Relaxed structures from a DFT study of the etch step (*Si)Si(OH)3 + H2O(g) → *SiH + Si(OH)4(g) (H2O breaking the last Si-Si back bond) on Si(111), with one H on each top Si atom

They can include metastable forms and reference structures, such as a clean host or a free molecule. Learned potentials proposed many of the starting structures, and made any amorphous part.

A slab (20 H, 3 O and 55 Si atoms), relaxed in r2SCAN+rVV10 with the first 27 atoms held:
78
Lattice="11.531 0 0 -5.7655 9.9861 0 0 0 25" pbc="T T F"
H 1.922 1.11 6
H 5.765 1.11 6
H 9.609 1.11 6
H 0 4.438 6
H 3.844 4.438 6
H 7.687 4.438 6
H -1.922 7.767 6
H 1.922 7.767 6
H 5.766 7.767 6
Si 1.922 1.11 7.496
Si 5.765 1.11 7.496
Si 9.609 1.11 7.496
Si 0 4.438 7.496
Si 3.844 4.438 7.496
Si 7.687 4.438 7.496
Si -1.922 7.767 7.496
Si 1.922 7.767 7.496
Si 5.766 7.767 7.496
Si 0 0 8.28
Si 3.844 0 8.28
Si 7.687 0 8.28
Si -1.922 3.329 8.28
Si 1.922 3.329 8.28
Si 5.766 3.329 8.28
Si -3.844 6.657 8.28
Si 0 6.657 8.28
Si 3.844 6.657 8.28
Si 0 0.001 10.63
Si 3.845 -0.001 10.628
Si 7.689 0 10.631
Si -1.92 3.327 10.63
Si 1.921 3.328 10.631
Si 5.765 3.329 10.631
Si -3.844 6.656 10.625
Si 0 6.658 10.628
Si 3.845 6.656 10.631
Si 0.001 2.219 11.425
Si 3.844 2.216 11.416
Si 7.688 2.22 11.417
Si -1.922 5.548 11.409
Si 1.92 5.548 11.416
Si 5.769 5.548 11.418
Si -3.842 8.875 11.409
Si 0.002 8.876 11.416
Si 3.845 8.875 11.417
Si 0.003 2.219 13.781
Si 3.835 2.222 13.767
Si 7.692 2.225 13.77
Si -1.92 5.546 13.756
Si 1.921 5.537 13.768
Si 5.766 5.546 13.77
Si -3.843 8.877 13.755
Si -0.003 8.873 13.77
Si 3.853 8.875 13.77
Si 1.923 1.101 14.538
Si 5.765 1.113 14.515
Si 9.609 1.107 14.534
Si -0.006 4.44 14.539
Si 3.847 4.439 14.538
Si 7.693 4.444 14.534
Si -1.926 7.762 14.524
Si 1.927 7.762 14.516
Si 5.775 7.765 14.534
H 1.928 1.068 16.03
H 5.766 1.104 16.019
H 9.6 1.102 16.03
H 7.71 4.446 16.027
H -0.031 4.461 16.031
H -1.927 7.762 16.02
H 1.92 7.766 16.02
H 5.786 7.779 16.027
Si 3.868 4.442 16.875
H 5.397 2.841 17.215
O 2.485 3.657 17.28
H 3.261 6.564 17.26
O 5.205 3.739 17.5
O 3.953 5.946 17.511
H 2.298 3.526 18.214

A slab (20 H, 3 O and 55 Si atoms), relaxed in r2SCAN+rVV10 with the first 27 atoms held:
78
Lattice="11.531 0 0 -5.7655 9.9861 0 0 0 25" pbc="T T F"
H 1.922 1.11 6
H 5.765 1.11 6
H 9.609 1.11 6
H 0 4.438 6
H 3.844 4.438 6
H 7.687 4.438 6
H -1.922 7.767 6
H 1.922 7.767 6
H 5.766 7.767 6
Si 1.922 1.11 7.496
Si 5.765 1.11 7.496
Si 9.609 1.11 7.496
Si 0 4.438 7.496
Si 3.844 4.438 7.496
Si 7.687 4.438 7.496
Si -1.922 7.767 7.496
Si 1.922 7.767 7.496
Si 5.766 7.767 7.496
Si 0 0 8.28
Si 3.844 0 8.28
Si 7.687 0 8.28
Si -1.922 3.329 8.28
Si 1.922 3.329 8.28
Si 5.766 3.329 8.28
Si -3.844 6.657 8.28
Si 0 6.657 8.28
Si 3.844 6.657 8.28
Si 0.001 -0.001 10.628
Si 3.845 0.002 10.629
Si 7.687 0 10.628
Si 1.926 3.326 10.631
Si 5.764 3.329 10.632
Si 9.608 3.327 10.629
Si -0.001 6.656 10.627
Si 3.845 6.656 10.63
Si 7.685 6.656 10.63
Si 0.002 2.218 11.412
Si 3.846 2.217 11.428
Si 7.687 2.219 11.417
Si -1.923 5.547 11.414
Si 1.921 5.547 11.412
Si 5.766 5.547 11.424
Si -3.841 8.876 11.413
Si 0 8.874 11.41
Si 3.844 8.876 11.412
Si 0.004 2.211 13.763
Si 3.85 2.219 13.783
Si 7.685 2.218 13.768
Si -1.931 5.549 13.766
Si 1.933 5.548 13.763
Si 5.762 5.543 13.779
Si -3.839 8.878 13.764
Si 0.001 8.877 13.758
Si 3.843 8.878 13.762
Si 1.926 1.108 14.536
Si 5.772 1.101 14.539
Si 9.609 1.11 14.527
Si 0 4.437 14.503
Si 7.686 4.433 14.541
Si -1.918 7.768 14.528
Si 1.922 7.768 14.524
Si 5.767 7.77 14.521
Si 3.842 4.436 14.557
H 1.906 1.103 16.03
H 5.797 1.072 16.03
H 9.615 1.107 16.023
H -0.018 4.424 16.007
H 7.695 4.43 16.035
H -1.916 7.768 16.023
H 1.924 7.773 16.02
H 5.771 7.803 16.018
Si 3.816 4.485 16.908
H 1.584 4.806 17.076
O 4.124 2.948 17.364
O 2.408 5.089 17.485
O 4.988 5.418 17.566
H 4.815 6.361 17.623
H 4.333 2.79 18.288

A slab (20 H, 3 O and 55 Si atoms), relaxed in r2SCAN+rVV10 with the first 27 atoms held:
78
Lattice="11.531 0 0 -5.7655 9.9861 0 0 0 25" pbc="T T F"
H 1.922 1.11 6
H 5.765 1.11 6
H 9.609 1.11 6
H 0 4.438 6
H 3.844 4.438 6
H 7.687 4.438 6
H -1.922 7.767 6
H 1.922 7.767 6
H 5.766 7.767 6
Si 1.922 1.11 7.496
Si 5.765 1.11 7.496
Si 9.609 1.11 7.496
Si 0 4.438 7.496
Si 3.844 4.438 7.496
Si 7.687 4.438 7.496
Si -1.922 7.767 7.496
Si 1.922 7.767 7.496
Si 5.766 7.767 7.496
Si 0 0 8.28
Si 3.844 0 8.28
Si 7.687 0 8.28
Si -1.922 3.329 8.28
Si 1.922 3.329 8.28
Si 5.766 3.329 8.28
Si -3.844 6.657 8.28
Si 0 6.657 8.28
Si 3.844 6.657 8.28
Si 0.001 0.002 10.629
Si 3.847 0.002 10.629
Si 7.686 0 10.627
Si -1.921 3.328 10.629
Si 1.925 3.328 10.632
Si 5.764 3.328 10.631
Si -3.844 6.659 10.627
Si 0.002 6.653 10.629
Si 3.84 6.654 10.631
Si 0.002 2.219 11.419
Si 3.846 2.218 11.426
Si 7.688 2.219 11.413
Si -1.924 5.548 11.41
Si 1.921 5.544 11.428
Si 5.767 5.55 11.414
Si -3.841 8.879 11.411
Si 0.002 8.871 11.412
Si 3.843 8.876 11.409
Si 0.003 2.222 13.771
Si 3.85 2.221 13.781
Si 7.688 2.216 13.763
Si -1.922 5.546 13.758
Si 1.923 5.537 13.785
Si 5.762 5.542 13.766
Si -3.831 8.887 13.762
Si 0.003 8.869 13.761
Si 3.838 8.879 13.758
Si 1.925 1.115 14.54
Si 5.773 1.098 14.528
Si 9.612 1.109 14.526
Si -0.01 4.437 14.541
Si 7.688 4.436 14.525
Si -1.919 7.762 14.526
Si 1.925 7.76 14.531
Si 5.771 7.775 14.497
Si 3.85 4.438 14.56
H 1.921 1.104 16.035
H 5.799 1.066 16.021
H 9.607 1.103 16.022
H -0.058 4.437 16.03
H 7.685 4.433 16.022
H -1.92 7.762 16.022
H 1.936 7.774 16.028
H 5.775 7.815 15.999
Si 3.915 4.423 16.908
H 4.887 6.469 17.058
O 2.348 4.494 17.363
O 4.529 3.048 17.549
O 4.851 5.622 17.512
H 5.479 3.028 17.683
H 2.14 4.275 18.275

A slab (20 H, 3 O and 55 Si atoms), relaxed in r2SCAN+rVV10 with the first 27 atoms held:
78
Lattice="11.531 0 0 -5.7655 9.9861 0 0 0 25" pbc="T T F"
H 1.922 1.11 6
H 5.765 1.11 6
H 9.609 1.11 6
H 0 4.438 6
H 3.844 4.438 6
H 7.687 4.438 6
H -1.922 7.767 6
H 1.922 7.767 6
H 5.766 7.767 6
Si 1.922 1.11 7.496
Si 5.765 1.11 7.496
Si 9.609 1.11 7.496
Si 0 4.438 7.496
Si 3.844 4.438 7.496
Si 7.687 4.438 7.496
Si -1.922 7.767 7.496
Si 1.922 7.767 7.496
Si 5.766 7.767 7.496
Si 0 0 8.28
Si 3.844 0 8.28
Si 7.687 0 8.28
Si -1.922 3.329 8.28
Si 1.922 3.329 8.28
Si 5.766 3.329 8.28
Si -3.844 6.657 8.28
Si 0 6.657 8.28
Si 3.844 6.657 8.28
Si 0 0.002 10.631
Si 3.843 0.002 10.628
Si 7.687 0 10.629
Si -1.92 3.327 10.631
Si 1.924 3.329 10.632
Si 5.764 3.326 10.63
Si -3.842 6.659 10.627
Si 0.002 6.657 10.628
Si 3.842 6.658 10.63
Si 0.003 2.22 11.422
Si 3.844 2.217 11.423
Si 7.688 2.219 11.416
Si -1.921 5.547 11.412
Si 1.921 5.548 11.421
Si 5.768 5.548 11.407
Si -3.843 8.877 11.414
Si -0.001 8.876 11.41
Si 3.844 8.877 11.418
Si 0.007 2.218 13.776
Si 3.847 2.223 13.776
Si 7.686 2.211 13.769
Si 1.933 5.548 13.774
Si 5.756 5.542 13.755
Si -1.914 5.551 13.763
Si -3.836 8.884 13.764
Si 0.001 8.877 13.758
Si 3.837 8.879 13.771
Si 1.929 1.111 14.546
Si 5.764 1.103 14.536
Si 9.614 1.112 14.535
Si 0.006 4.44 14.53
Si 7.689 4.439 14.505
Si -1.919 7.769 14.527
Si 1.916 7.768 14.534
Si 5.77 7.766 14.507
Si 3.847 4.436 14.556
H 1.925 1.094 16.039
H 5.776 1.085 16.03
H 9.608 1.111 16.03
H -0.018 4.45 16.027
H 7.695 4.447 16.009
H -1.917 7.767 16.023
H 1.903 7.784 16.028
H 5.781 7.766 16.01
Si 3.901 4.477 16.903
H 6.039 3.778 17.036
H 4.443 6.672 17.068
O 5.182 3.622 17.441
O 3.834 6.025 17.434
O 2.613 3.713 17.545
H 1.851 4.258 17.751

A slab (20 H, 3 O and 55 Si atoms), relaxed in r2SCAN+rVV10 with the first 27 atoms held:
78
Lattice="11.531 0 0 -5.7655 9.9861 0 0 0 27.5" pbc="T T F"
H 1.922 1.11 6
H 5.765 1.11 6
H 9.609 1.11 6
H 0 4.438 6
H 3.844 4.438 6
H 7.687 4.438 6
H -1.922 7.767 6
H 1.922 7.767 6
H 5.766 7.767 6
Si 1.922 1.11 7.496
Si 5.765 1.11 7.496
Si 9.609 1.11 7.496
Si 0 4.438 7.496
Si 3.844 4.438 7.496
Si 7.687 4.438 7.496
Si -1.922 7.767 7.496
Si 1.922 7.767 7.496
Si 5.766 7.767 7.496
Si 0 0 8.28
Si 3.844 0 8.28
Si 7.687 0 8.28
Si -1.922 3.329 8.28
Si 1.922 3.329 8.28
Si 5.766 3.329 8.28
Si -3.844 6.657 8.28
Si 0 6.657 8.28
Si 3.844 6.657 8.28
Si 0 0.001 10.63
Si 3.844 0 10.627
Si 7.689 0.001 10.631
Si -1.919 3.328 10.63
Si 1.921 3.327 10.631
Si 5.765 3.33 10.63
Si -3.843 6.657 10.625
Si 0 6.658 10.627
Si 3.845 6.656 10.63
Si 0.001 2.219 11.425
Si 3.844 2.217 11.416
Si 7.688 2.22 11.417
Si -1.921 5.548 11.41
Si 1.921 5.548 11.416
Si 5.769 5.548 11.419
Si -3.842 8.875 11.409
Si 0.002 8.877 11.415
Si 3.846 8.875 11.416
Si 0.004 2.219 13.78
Si 3.836 2.223 13.769
Si 7.693 2.226 13.768
Si -1.92 5.546 13.757
Si 1.923 5.538 13.767
Si 5.767 5.548 13.77
Si -3.843 8.877 13.756
Si -0.001 8.874 13.769
Si 3.852 8.875 13.77
Si 1.924 1.102 14.54
Si 5.766 1.114 14.515
Si 9.609 1.107 14.532
Si -0.005 4.44 14.539
Si 3.848 4.44 14.537
Si 7.692 4.445 14.535
Si -1.925 7.764 14.524
Si 1.926 7.762 14.517
Si 5.775 7.766 14.535
H 1.929 1.069 16.032
H 5.769 1.105 16.019
H 9.597 1.101 16.028
H 7.71 4.444 16.029
H -0.029 4.462 16.031
H -1.925 7.763 16.021
H 1.917 7.764 16.019
H 5.785 7.781 16.028
Si 3.866 4.443 16.875
H 5.405 2.849 17.214
O 2.487 3.654 17.282
H 3.251 6.561 17.262
O 5.205 3.744 17.502
O 3.945 5.947 17.512
H 2.304 3.52 18.217

A slab (22 H, 4 O and 55 Si atoms), relaxed in r2SCAN+rVV10 with the first 27 atoms held:
81
Lattice="11.531 0 0 -5.7655 9.9861 0 0 0 27.5" pbc="T T F"
H 1.922 1.11 6
H 5.765 1.11 6
H 9.609 1.11 6
H 0 4.438 6
H 3.844 4.438 6
H 7.687 4.438 6
H -1.922 7.767 6
H 1.922 7.767 6
H 5.766 7.767 6
Si 1.922 1.11 7.496
Si 5.765 1.11 7.496
Si 9.609 1.11 7.496
Si 0 4.438 7.496
Si 3.844 4.438 7.496
Si 7.687 4.438 7.496
Si -1.922 7.767 7.496
Si 1.922 7.767 7.496
Si 5.766 7.767 7.496
Si 0 0 8.28
Si 3.844 0 8.28
Si 7.687 0 8.28
Si -1.922 3.329 8.28
Si 1.922 3.329 8.28
Si 5.766 3.329 8.28
Si -3.844 6.657 8.28
Si 0 6.657 8.28
Si 3.844 6.657 8.28
Si 3.842 0.001 10.627
Si 7.69 0.003 10.631
Si 11.529 -0.001 10.63
Si 1.922 3.33 10.631
Si 5.767 3.332 10.631
Si 9.608 3.328 10.629
Si -3.846 6.659 10.627
Si 0.001 6.659 10.625
Si 3.845 6.658 10.632
Si 0.001 2.221 11.414
Si 3.844 2.218 11.414
Si 7.686 2.22 11.425
Si -1.922 5.55 11.405
Si 5.768 5.549 11.423
Si 1.921 5.551 11.42
Si -3.843 8.877 11.417
Si 0.001 8.878 11.406
Si 3.845 8.877 11.422
Si -0.004 2.219 13.768
Si 3.852 2.228 13.767
Si 7.686 2.223 13.779
Si -1.929 5.548 13.75
Si 1.928 5.549 13.774
Si 5.767 5.548 13.777
Si -3.845 8.869 13.771
Si 0.004 8.882 13.753
Si 3.848 8.875 13.778
Si 1.928 1.11 14.512
Si 5.766 1.105 14.538
Si 9.608 1.109 14.537
Si -0.007 4.443 14.515
Si 3.847 4.441 14.548
Si 7.691 4.444 14.541
Si -1.912 7.765 14.519
Si 1.919 7.772 14.53
Si 5.767 7.765 14.549
H 1.923 1.096 16.016
H 5.76 1.08 16.031
H 9.617 1.113 16.033
H -0.05 4.44 16.011
H 7.727 4.458 16.034
H -1.9 7.756 16.017
H 1.895 7.793 16.025
H 5.778 7.774 16.042
Si 3.798 4.435 16.884
H 2.294 2.749 17.109
O 5.187 3.697 17.33
O 2.443 3.647 17.423
O 3.718 5.916 17.542
H 0.36 6.32 17.643
H 2.822 6.21 17.798
H 1.123 5.044 18.017
H 5.473 3.813 18.24
O 1.045 5.987 18.229

A slab (22 H, 4 O and 55 Si atoms), relaxed in r2SCAN+rVV10 with the first 27 atoms held:
81
Lattice="11.531 0 0 -5.7655 9.9861 0 0 0 27.5" pbc="T T F"
H 1.922 1.11 6
H 5.765 1.11 6
H 9.609 1.11 6
H 0 4.438 6
H 3.844 4.438 6
H 7.687 4.438 6
H -1.922 7.767 6
H 1.922 7.767 6
H 5.766 7.767 6
Si 1.922 1.11 7.496
Si 5.765 1.11 7.496
Si 9.609 1.11 7.496
Si 0 4.438 7.496
Si 3.844 4.438 7.496
Si 7.687 4.438 7.496
Si -1.922 7.767 7.496
Si 1.922 7.767 7.496
Si 5.766 7.767 7.496
Si 0 0 8.28
Si 3.844 0 8.28
Si 7.687 0 8.28
Si -1.922 3.329 8.28
Si 1.922 3.329 8.28
Si 5.766 3.329 8.28
Si -3.844 6.657 8.28
Si 0 6.657 8.28
Si 3.844 6.657 8.28
Si 3.843 0 10.626
Si 1.923 3.331 10.632
Si 5.766 3.329 10.63
Si 9.609 3.326 10.63
Si -3.844 6.658 10.627
Si 0.001 6.656 10.627
Si 3.842 6.657 10.632
Si 1.925 9.985 10.63
Si 5.765 9.985 10.631
Si 0.003 2.219 11.418
Si 3.844 2.216 11.415
Si 7.687 2.217 11.418
Si -1.922 5.547 11.408
Si 1.92 5.549 11.424
Si 5.767 5.549 11.415
Si -3.842 8.876 11.414
Si -0.001 8.876 11.406
Si 3.845 8.875 11.425
Si 0 2.218 13.772
Si 3.852 2.227 13.764
Si 7.687 2.211 13.771
Si -1.919 5.549 13.758
Si 1.932 5.548 13.778
Si 5.756 5.549 13.765
Si -3.845 8.87 13.765
Si 0.004 8.876 13.751
Si 3.848 8.873 13.78
Si 1.931 1.107 14.517
Si 5.764 1.102 14.531
Si 9.612 1.107 14.538
Si 0.002 4.44 14.525
Si 7.686 4.439 14.509
Si -1.915 7.768 14.519
Si 1.919 7.771 14.534
Si 5.77 7.763 14.545
Si 3.848 4.435 14.555
H 1.929 1.087 16.018
H 5.765 1.085 16.025
H 9.612 1.114 16.033
H -0.032 4.439 16.021
H 7.705 4.446 16.011
H -1.904 7.76 16.017
H 1.883 7.803 16.027
H 5.79 7.766 16.038
Si 3.863 4.467 16.898
H 6.055 3.964 17.118
H 2.51 2.713 17.369
O 3.745 5.998 17.409
O 2.555 3.664 17.501
O 5.193 3.704 17.456
H 2.864 6.262 17.745
H 0.427 6.338 17.757
H 1.206 5.072 18.145
O 1.158 6.027 18.298

A slab (22 H, 4 O and 55 Si atoms), relaxed in r2SCAN+rVV10 with the first 27 atoms held:
81
Lattice="11.531 0 0 -5.7655 9.9861 0 0 0 27.5" pbc="T T F"
H 1.922 1.11 6
H 5.765 1.11 6
H 9.609 1.11 6
H 0 4.438 6
H 3.844 4.438 6
H 7.687 4.438 6
H -1.922 7.767 6
H 1.922 7.767 6
H 5.766 7.767 6
Si 1.922 1.11 7.496
Si 5.765 1.11 7.496
Si 9.609 1.11 7.496
Si 0 4.438 7.496
Si 3.844 4.438 7.496
Si 7.687 4.438 7.496
Si -1.922 7.767 7.496
Si 1.922 7.767 7.496
Si 5.766 7.767 7.496
Si 0 0 8.28
Si 3.844 0 8.28
Si 7.687 0 8.28
Si -1.922 3.329 8.28
Si 1.922 3.329 8.28
Si 5.766 3.329 8.28
Si -3.844 6.657 8.28
Si 0 6.657 8.28
Si 3.844 6.657 8.28
Si 7.691 0 10.63
Si 11.53 -0.001 10.631
Si -1.921 3.329 10.629
Si 1.921 3.332 10.63
Si 5.766 3.332 10.63
Si 0.002 6.658 10.628
Si 3.843 6.656 10.633
Si 7.684 6.657 10.627
Si -1.923 9.985 10.626
Si 0.001 2.219 11.418
Si 3.844 2.217 11.406
Si 7.688 2.22 11.416
Si 1.921 5.55 11.425
Si 5.767 5.549 11.425
Si -1.923 5.55 11.406
Si -3.843 8.875 11.414
Si 0.001 8.878 11.41
Si 3.845 8.874 11.423
Si -0.004 2.221 13.772
Si 3.844 2.23 13.754
Si 7.695 2.225 13.768
Si -1.924 5.548 13.752
Si 1.93 5.543 13.779
Si 5.76 5.544 13.778
Si -3.849 8.866 13.766
Si 0.005 8.87 13.759
Si 3.849 8.872 13.777
Si 1.927 1.105 14.51
Si 5.766 1.109 14.505
Si 9.61 1.106 14.536
Si -0.006 4.444 14.525
Si 7.692 4.444 14.533
Si -1.918 7.764 14.521
Si 1.924 7.767 14.536
Si 3.847 4.433 14.559
Si 5.766 7.761 14.551
H 1.933 1.088 16.013
H 5.76 1.108 16.008
H 9.609 1.113 16.032
H -0.049 4.446 16.019
H 7.718 4.445 16.028
H -1.909 7.757 16.019
H 1.898 7.793 16.03
H 5.781 7.774 16.043
Si 3.811 4.408 16.905
H 5.505 2.924 17.024
H 2.277 2.748 17.191
O 2.417 3.673 17.414
O 5.158 3.693 17.483
O 3.76 5.911 17.493
H 2.881 6.206 17.805
H 0.409 6.393 17.812
H 1.161 5.091 18.12
O 1.144 6.039 18.319

A slab (22 H, 4 O and 55 Si atoms), relaxed in r2SCAN+rVV10 with the first 27 atoms held:
81
Lattice="11.531 0 0 -5.7655 9.9861 0 0 0 27.5" pbc="T T F"
H 1.922 1.11 6
H 5.765 1.11 6
H 9.609 1.11 6
H 0 4.438 6
H 3.844 4.438 6
H 7.687 4.438 6
H -1.922 7.767 6
H 1.922 7.767 6
H 5.766 7.767 6
Si 1.922 1.11 7.496
Si 5.765 1.11 7.496
Si 9.609 1.11 7.496
Si 0 4.438 7.496
Si 3.844 4.438 7.496
Si 7.687 4.438 7.496
Si -1.922 7.767 7.496
Si 1.922 7.767 7.496
Si 5.766 7.767 7.496
Si 0 0 8.28
Si 3.844 0 8.28
Si 7.687 0 8.28
Si -1.922 3.329 8.28
Si 1.922 3.329 8.28
Si 5.766 3.329 8.28
Si -3.844 6.657 8.28
Si 0 6.657 8.28
Si 3.844 6.657 8.28
Si 3.843 0 10.626
Si 11.53 0 10.631
Si -1.921 3.327 10.631
Si 1.923 3.331 10.632
Si 5.765 3.329 10.63
Si -3.844 6.658 10.627
Si 0.001 6.656 10.627
Si 3.842 6.658 10.631
Si 1.925 9.984 10.63
Si 0.003 2.219 11.42
Si 3.844 2.216 11.414
Si 7.687 2.217 11.417
Si -1.922 5.547 11.411
Si 1.92 5.549 11.423
Si 5.767 5.55 11.413
Si -3.842 8.877 11.413
Si -0.001 8.875 11.406
Si 3.845 8.875 11.426
Si 0 2.22 13.775
Si 3.852 2.225 13.764
Si 7.687 2.211 13.77
Si -1.918 5.549 13.761
Si 1.932 5.548 13.777
Si 5.757 5.551 13.762
Si -3.845 8.871 13.763
Si 0.004 8.874 13.752
Si 3.847 8.873 13.781
Si 1.93 1.107 14.518
Si 5.764 1.1 14.53
Si 9.612 1.108 14.537
Si 0.003 4.442 14.53
Si 3.849 4.435 14.55
Si 7.685 4.438 14.507
Si -1.917 7.769 14.52
Si 1.919 7.769 14.536
Si 5.77 7.764 14.544
H 1.931 1.087 16.019
H 5.766 1.083 16.024
H 9.61 1.115 16.033
H -0.026 4.447 16.027
H 7.693 4.444 16.01
H -1.909 7.765 16.018
H 1.882 7.799 16.029
H 5.793 7.765 16.037
Si 3.864 4.468 16.891
H 6.046 3.927 17.112
H 2.513 2.727 17.406
O 3.761 6.003 17.389
O 2.548 3.683 17.501
O 5.182 3.684 17.454
H 2.909 6.258 17.802
H 0.493 6.369 17.987
H 1.276 5.075 18.258
O 1.252 6.021 18.461

A slab (20 H, 3 O and 55 Si atoms), relaxed in r2SCAN+rVV10 with the first 27 atoms held:
78
Lattice="11.531 0 0 -5.7655 9.9861 0 0 0 27.5" pbc="T T F"
H 1.922 1.11 6
H 5.765 1.11 6
H 9.609 1.11 6
H 0 4.438 6
H 3.844 4.438 6
H 7.687 4.438 6
H -1.922 7.767 6
H 1.922 7.767 6
H 5.766 7.767 6
Si 1.922 1.11 7.496
Si 5.765 1.11 7.496
Si 9.609 1.11 7.496
Si 0 4.438 7.496
Si 3.844 4.438 7.496
Si 7.687 4.438 7.496
Si -1.922 7.767 7.496
Si 1.922 7.767 7.496
Si 5.766 7.767 7.496
Si 0 0 8.28
Si 3.844 0 8.28
Si 7.687 0 8.28
Si -1.922 3.329 8.28
Si 1.922 3.329 8.28
Si 5.766 3.329 8.28
Si -3.844 6.657 8.28
Si 0 6.657 8.28
Si 3.844 6.657 8.28
Si 7.689 0.001 10.63
Si 11.53 0 10.631
Si 1.922 3.328 10.631
Si 5.767 3.329 10.631
Si 9.608 3.327 10.63
Si 0.001 6.657 10.626
Si 3.846 6.656 10.631
Si 7.687 6.657 10.627
Si -1.922 9.985 10.627
Si 0 2.219 11.418
Si 3.845 2.216 11.413
Si 7.687 2.219 11.424
Si -1.921 5.549 11.407
Si 1.922 5.548 11.415
Si 5.769 5.548 11.423
Si -3.843 8.876 11.413
Si 0.001 8.875 11.409
Si 3.844 8.874 11.42
Si -0.005 2.222 13.772
Si 3.851 2.222 13.764
Si 7.686 2.221 13.779
Si -1.924 5.546 13.753
Si 1.925 5.54 13.766
Si 5.769 5.544 13.776
Si -3.844 8.867 13.764
Si -0.002 8.878 13.757
Si 3.849 8.873 13.774
Si 1.924 1.106 14.508
Si 5.766 1.105 14.537
Si 9.607 1.106 14.536
Si -0.005 4.443 14.529
Si 3.847 4.437 14.54
Si 7.695 4.44 14.54
Si -1.917 7.763 14.522
Si 1.919 7.764 14.518
Si 5.768 7.762 14.541
H 1.924 1.09 16.012
H 5.758 1.081 16.03
H 9.61 1.102 16.032
H -0.021 4.451 16.024
H 7.732 4.456 16.032
H -1.913 7.761 16.018
H 1.895 7.779 16.018
H 5.781 7.774 16.035
Si 3.804 4.429 16.876
H 2.29 2.766 17.071
O 5.23 3.77 17.326
O 2.488 3.632 17.441
O 3.737 5.923 17.537
H 2.889 6.373 17.524
H 5.511 3.878 18.238

A molecule (4 H, 4 O and 1 Si atoms), relaxed in r2SCAN+rVV10:
9
pbc="F F F"
Si 0 -0.002 0.001
O 0.082 -1.56 -0.464
H -0.747 -2.033 -0.544
O 1.416 0.681 -0.424
H 1.799 0.402 -1.257
O -0.169 0.255 1.6
H 0.627 0.211 2.132
O -1.33 0.616 -0.707
H -1.679 1.43 -0.339
